Relaxed structures: MgAg2SiSe4

A uniaxial stress strained MgAg2SiSe4 along [001]. Positive strain is tensile. Indices refer to the conventional cell of the ordered crystal (I-42m). The atoms and the rest of the lattice relaxed, so that the only stress is the imposed one.

MgAg2SiSe4 (I-42m), relaxed in r2SCAN+SOC (our DFT code):
{"group": "I-42m", "cell": {"a": 5.769, "c": 12.102}, "sites": [["Ag", "4d", 0, 0.5, 0.25], ["Mg", "2a", 0, 0, 0], ["Se", "8i", 0.2263, 0.2263, 0.6122], ["Si", "2b", 0, 0, 0.5]]}

MgAg2SiSe4 (I-42m), relaxed in TM (VASP):
{"group": "I-42m", "cell": {"a": 5.719, "c": 12.086}, "sites": [["Ag", "4d", 0, 0.5, 0.25], ["Mg", "2a", 0, 0, 0], ["Se", "8i", 0.2269, 0.2269, 0.6126], ["Si", "2b", 0, 0, 0.5]]}

MgAg2SiSe4 (I-42m), relaxed in N12-SX (VASP):
{"group": "I-42m", "cell": {"a": 5.777, "c": 12.077}, "sites": [["Ag", "4d", 0, 0.5, 0.25], ["Mg", "2a", 0, 0, 0], ["Se", "8i", 0.226, 0.226, 0.6115], ["Si", "2b", 0, 0, 0.5]]}

MgAg2SiSe4 (I-42m), -3% uniaxial strain along [001], relaxed in HSE06 (our DFT code):
{"group": "I-42m", "cell": {"a": 5.85, "c": 11.784}, "sites": [["Ag", "4d", 0, 0.5, 0.25], ["Mg", "2a", 0, 0, 0], ["Se", "8i", 0.2254, 0.2254, 0.6121], ["Si", "2b", 0, 0, 0.5]]}

MgAg2SiSe4 (I-42m), -3% uniaxial strain along [001], relaxed in PBEsol (our DFT code):
{"group": "I-42m", "cell": {"a": 5.853, "c": 11.409}, "sites": [["Ag", "4d", 0, 0.5, 0.25], ["Mg", "2a", 0, 0, 0], ["Se", "8i", 0.2263, 0.2263, 0.6159], ["Si", "2b", 0, 0, 0.5]]}

MgAg2SiSe4 (I-42m), -3% uniaxial strain along [001], relaxed in r2SCAN (our DFT code):
{"group": "I-42m", "cell": {"a": 5.839, "c": 11.746}, "sites": [["Ag", "4d", 0, 0.5, 0.25], ["Mg", "2a", 0, 0, 0], ["Se", "8i", 0.226, 0.226, 0.6128], ["Si", "2b", 0, 0, 0.5]]}

MgAg2SiSe4 (I-42m), -3% uniaxial strain along [001], relaxed in r2SCAN+SOC (our DFT code):
{"group": "I-42m", "cell": {"a": 5.84, "c": 11.739}, "sites": [["Ag", "4d", 0, 0.5, 0.25], ["Mg", "2a", 0, 0, 0], ["Se", "8i", 0.226, 0.226, 0.6128], ["Si", "2b", 0, 0, 0.5]]}

MgAg2SiSe4 (I-42m), -3% uniaxial strain along [001], relaxed in TM (VASP):
{"group": "I-42m", "cell": {"a": 5.794, "c": 11.723}, "sites": [["Ag", "4d", 0, 0.5, 0.25], ["Mg", "2a", 0, 0, 0], ["Se", "8i", 0.2266, 0.2266, 0.6132], ["Si", "2b", 0, 0, 0.5]]}

MgAg2SiSe4 (I-42m), -3% uniaxial strain along [001], relaxed in N12-SX (VASP):
{"group": "I-42m", "cell": {"a": 5.849, "c": 11.714}, "sites": [["Ag", "4d", 0, 0.5, 0.25], ["Mg", "2a", 0, 0, 0], ["Se", "8i", 0.2257, 0.2257, 0.6122], ["Si", "2b", 0, 0, 0.5]]}

MgAg2SiSe4 (I-42m), -1.5% uniaxial strain along [001], relaxed in HSE06 (our DFT code):
{"group": "I-42m", "cell": {"a": 5.815, "c": 11.967}, "sites": [["Ag", "4d", 0, 0.5, 0.25], ["Mg", "2a", 0, 0, 0], ["Se", "8i", 0.2255, 0.2255, 0.6117], ["Si", "2b", 0, 0, 0.5]]}

MgAg2SiSe4 (I-42m), -1.5% uniaxial strain along [001], relaxed in PBEsol (our DFT code):
{"group": "I-42m", "cell": {"a": 5.817, "c": 11.586}, "sites": [["Ag", "4d", 0, 0.5, 0.25], ["Mg", "2a", 0, 0, 0], ["Se", "8i", 0.2264, 0.2264, 0.6156], ["Si", "2b", 0, 0, 0.5]]}

MgAg2SiSe4 (I-42m), -1.5% uniaxial strain along [001], relaxed in r2SCAN (our DFT code):
{"group": "I-42m", "cell": {"a": 5.803, "c": 11.928}, "sites": [["Ag", "4d", 0, 0.5, 0.25], ["Mg", "2a", 0, 0, 0], ["Se", "8i", 0.2261, 0.2261, 0.6125], ["Si", "2b", 0, 0, 0.5]]}

MgAg2SiSe4 (I-42m), -1.5% uniaxial strain along [001], relaxed in r2SCAN+SOC (our DFT code):
{"group": "I-42m", "cell": {"a": 5.804, "c": 11.92}, "sites": [["Ag", "4d", 0, 0.5, 0.25], ["Mg", "2a", 0, 0, 0], ["Se", "8i", 0.2261, 0.2261, 0.6125], ["Si", "2b", 0, 0, 0.5]]}

MgAg2SiSe4 (I-42m), -1.5% uniaxial strain along [001], relaxed in TM (VASP):
{"group": "I-42m", "cell": {"a": 5.756, "c": 11.905}, "sites": [["Ag", "4d", 0, 0.5, 0.25], ["Mg", "2a", 0, 0, 0], ["Se", "8i", 0.2268, 0.2268, 0.6129], ["Si", "2b", 0, 0, 0.5]]}

MgAg2SiSe4 (I-42m), -1.5% uniaxial strain along [001], relaxed in N12-SX (VASP):
{"group": "I-42m", "cell": {"a": 5.811, "c": 11.896}, "sites": [["Ag", "4d", 0, 0.5, 0.25], ["Mg", "2a", 0, 0, 0], ["Se", "8i", 0.2258, 0.2258, 0.6119], ["Si", "2b", 0, 0, 0.5]]}

MgAg2SiSe4 (I-42m), +1.5% uniaxial strain along [001], relaxed in HSE06 (our DFT code):
{"group": "I-42m", "cell": {"a": 5.748, "c": 12.331}, "sites": [["Ag", "4d", 0, 0.5, 0.25], ["Mg", "2a", 0, 0, 0], ["Se", "8i", 0.2258, 0.2258, 0.611], ["Si", "2b", 0, 0, 0.5]]}

MgAg2SiSe4 (I-42m), +1.5% uniaxial strain along [001], relaxed in PBEsol (our DFT code):
{"group": "I-42m", "cell": {"a": 5.746, "c": 11.938}, "sites": [["Ag", "4d", 0, 0.5, 0.25], ["Mg", "2a", 0, 0, 0], ["Se", "8i", 0.2267, 0.2267, 0.615], ["Si", "2b", 0, 0, 0.5]]}

MgAg2SiSe4 (I-42m), +1.5% uniaxial strain along [001], relaxed in r2SCAN (our DFT code):
{"group": "I-42m", "cell": {"a": 5.734, "c": 12.291}, "sites": [["Ag", "4d", 0, 0.5, 0.25], ["Mg", "2a", 0, 0, 0], ["Se", "8i", 0.2264, 0.2264, 0.6118], ["Si", "2b", 0, 0, 0.5]]}

MgAg2SiSe4 (I-42m), +1.5% uniaxial strain along [001], relaxed in r2SCAN+SOC (our DFT code):
{"group": "I-42m", "cell": {"a": 5.734, "c": 12.283}, "sites": [["Ag", "4d", 0, 0.5, 0.25], ["Mg", "2a", 0, 0, 0], ["Se", "8i", 0.2265, 0.2265, 0.6118], ["Si", "2b", 0, 0, 0.5]]}

MgAg2SiSe4 (I-42m), +1.5% uniaxial strain along [001], relaxed in TM (VASP):
{"group": "I-42m", "cell": {"a": 5.682, "c": 12.267}, "sites": [["Ag", "4d", 0, 0.5, 0.25], ["Mg", "2a", 0, 0, 0], ["Se", "8i", 0.2271, 0.2271, 0.6123], ["Si", "2b", 0, 0, 0.5]]}

MgAg2SiSe4 (I-42m), +1.5% uniaxial strain along [001], relaxed in N12-SX (VASP):
{"group": "I-42m", "cell": {"a": 5.744, "c": 12.258}, "sites": [["Ag", "4d", 0, 0.5, 0.25], ["Mg", "2a", 0, 0, 0], ["Se", "8i", 0.2261, 0.2261, 0.6112], ["Si", "2b", 0, 0, 0.5]]}

MgAg2SiSe4 (I-42m), +3% uniaxial strain along [001], relaxed in HSE06 (our DFT code):
{"group": "I-42m", "cell": {"a": 5.715, "c": 12.513}, "sites": [["Ag", "4d", 0, 0.5, 0.25], ["Mg", "2a", 0, 0, 0], ["Se", "8i", 0.226, 0.226, 0.6106], ["Si", "2b", 0, 0, 0.5]]}

MgAg2SiSe4 (I-42m), +3% uniaxial strain along [001], relaxed in PBEsol (our DFT code):
{"group": "I-42m", "cell": {"a": 5.711, "c": 12.115}, "sites": [["Ag", "4d", 0, 0.5, 0.25], ["Mg", "2a", 0, 0, 0], ["Se", "8i", 0.2268, 0.2268, 0.6147], ["Si", "2b", 0, 0, 0.5]]}

MgAg2SiSe4 (I-42m), +3% uniaxial strain along [001], relaxed in r2SCAN (our DFT code):
{"group": "I-42m", "cell": {"a": 5.7, "c": 12.472}, "sites": [["Ag", "4d", 0, 0.5, 0.25], ["Mg", "2a", 0, 0, 0], ["Se", "8i", 0.2266, 0.2266, 0.6114], ["Si", "2b", 0, 0, 0.5]]}

MgAg2SiSe4 (I-42m), +3% uniaxial strain along [001], relaxed in r2SCAN+SOC (our DFT code):
{"group": "I-42m", "cell": {"a": 5.701, "c": 12.465}, "sites": [["Ag", "4d", 0, 0.5, 0.25], ["Mg", "2a", 0, 0, 0], ["Se", "8i", 0.2266, 0.2266, 0.6115], ["Si", "2b", 0, 0, 0.5]]}

MgAg2SiSe4 (I-42m), +3% uniaxial strain along [001], relaxed in TM (VASP):
{"group": "I-42m", "cell": {"a": 5.646, "c": 12.449}, "sites": [["Ag", "4d", 0, 0.5, 0.25], ["Mg", "2a", 0, 0, 0], ["Se", "8i", 0.2272, 0.2272, 0.612], ["Si", "2b", 0, 0, 0.5]]}

MgAg2SiSe4 (I-42m), +3% uniaxial strain along [001], relaxed in N12-SX (VASP):
{"group": "I-42m", "cell": {"a": 5.711, "c": 12.439}, "sites": [["Ag", "4d", 0, 0.5, 0.25], ["Mg", "2a", 0, 0, 0], ["Se", "8i", 0.2262, 0.2262, 0.6108], ["Si", "2b", 0, 0, 0.5]]}

MgAg2SiSe4 (I-42m), +3% uniaxial strain along [001], other dimensions held, relaxed in HSE06 (our DFT code):
{"group": "I-42m", "cell": {"a": 5.781, "c": 12.513}, "sites": [["Ag", "4d", 0, 0.5, 0.25], ["Mg", "2a", 0, 0, 0], ["Se", "8i", 0.2251, 0.2251, 0.6103], ["Si", "2b", 0, 0, 0.5]]}

MgAg2SiSe4 (I-42m), +3% uniaxial strain along [001], other dimensions held, relaxed in PBEsol (our DFT code):
{"group": "I-42m", "cell": {"a": 5.781, "c": 12.115}, "sites": [["Ag", "4d", 0, 0.5, 0.25], ["Mg", "2a", 0, 0, 0], ["Se", "8i", 0.2259, 0.2259, 0.6147], ["Si", "2b", 0, 0, 0.5]]}

MgAg2SiSe4 (I-42m), +3% uniaxial strain along [001], other dimensions held, relaxed in r2SCAN (our DFT code):
{"group": "I-42m", "cell": {"a": 5.768, "c": 12.472}, "sites": [["Ag", "4d", 0, 0.5, 0.25], ["Mg", "2a", 0, 0, 0], ["Se", "8i", 0.2257, 0.2257, 0.6112], ["Si", "2b", 0, 0, 0.5]]}

MgAg2SiSe4 (I-42m), +3% uniaxial strain along [001], other dimensions held, relaxed in r2SCAN+SOC (our DFT code):
{"group": "I-42m", "cell": {"a": 5.769, "c": 12.465}, "sites": [["Ag", "4d", 0, 0.5, 0.25], ["Mg", "2a", 0, 0, 0], ["Se", "8i", 0.2257, 0.2257, 0.6113], ["Si", "2b", 0, 0, 0.5]]}

MgAg2SiSe4 (I-42m), +3% uniaxial strain along [001], other dimensions held, relaxed in TM (VASP):
{"group": "I-42m", "cell": {"a": 5.718, "c": 12.449}, "sites": [["Ag", "4d", 0, 0.5, 0.25], ["Mg", "2a", 0, 0, 0], ["Se", "8i", 0.2263, 0.2263, 0.6118], ["Si", "2b", 0, 0, 0.5]]}

MgAg2SiSe4 (I-42m), +3% uniaxial strain along [001], other dimensions held, relaxed in N12-SX (VASP):
{"group": "I-42m", "cell": {"a": 5.777, "c": 12.439}, "sites": [["Ag", "4d", 0, 0.5, 0.25], ["Mg", "2a", 0, 0, 0], ["Se", "8i", 0.2254, 0.2254, 0.6105], ["Si", "2b", 0, 0, 0.5]]}
